Relaxed structures: I41/amd Sn(100) on Fm-3m TiC(100)

1 cell of Sn(100) on 2 of TiC(100), with [001] along [011]; the film is strained by +4.8% and −4.0% in the plane and +0.0% along its normal. The learned potential PET-MAD placed the film on the substrate, for up to three pairs of terminations. DFT then relaxed up to 6 Å on each side of the interface, with the rest of the substrate held and the rest of the film rigid, and the same atoms of each slab alone.

The interface (C12Sn8Ti12), relaxed in r2SCAN+rVV10:
32
Lattice="3.0589 0 0 0 6.1178 0 0 0 35.84" pbc="T T F"
C 3.058 0 6.98
C 3.058 3.059 6.98
Ti 1.528 1.53 7.081
Ti 1.528 4.589 7.081
Ti 3.058 0.002 9.17
C 1.528 1.529 9.154
Ti 3.058 3.061 9.17
C 1.528 4.588 9.154
Ti 1.528 1.532 11.315
C 3.059 3.058 11.307
Ti 1.528 4.591 11.315
C 3.059 6.117 11.307
Ti 3.057 0 13.461
C 1.527 1.53 13.478
Ti 3.057 3.059 13.461
C 1.527 4.589 13.478
Ti 1.526 1.53 15.598
Ti 1.526 4.588 15.599
C 3.055 0 15.651
C 3.055 3.059 15.651
Ti 3.055 0 17.703
Ti 3.055 3.059 17.703
C 1.524 1.529 17.814
C 1.525 4.588 17.813
Sn 1.522 1.529 20.136
Sn 1.538 4.588 20.132
Sn 1.407 4.585 23.342
Sn 1.349 1.526 23.353
Sn 2.994 1.52 26.241
Sn 2.738 4.58 26.242
Sn 1.289 1.532 29.015
Sn 1.362 4.592 29.014

The strained slab of I41/amd Sn(100) alone (Sn8), relaxed in r2SCAN+rVV10:
8
Lattice="3.0589 0 0 0 6.1178 0 0 0 21.6" pbc="T T F"
Sn 2.614 1.527 6.519
Sn 2.594 4.585 6.518
Sn 1.005 1.522 9.326
Sn 1.146 4.581 9.326
Sn 2.739 1.515 12.298
Sn 2.482 4.575 12.299
Sn 1.034 1.528 15.072
Sn 1.106 4.587 15.071
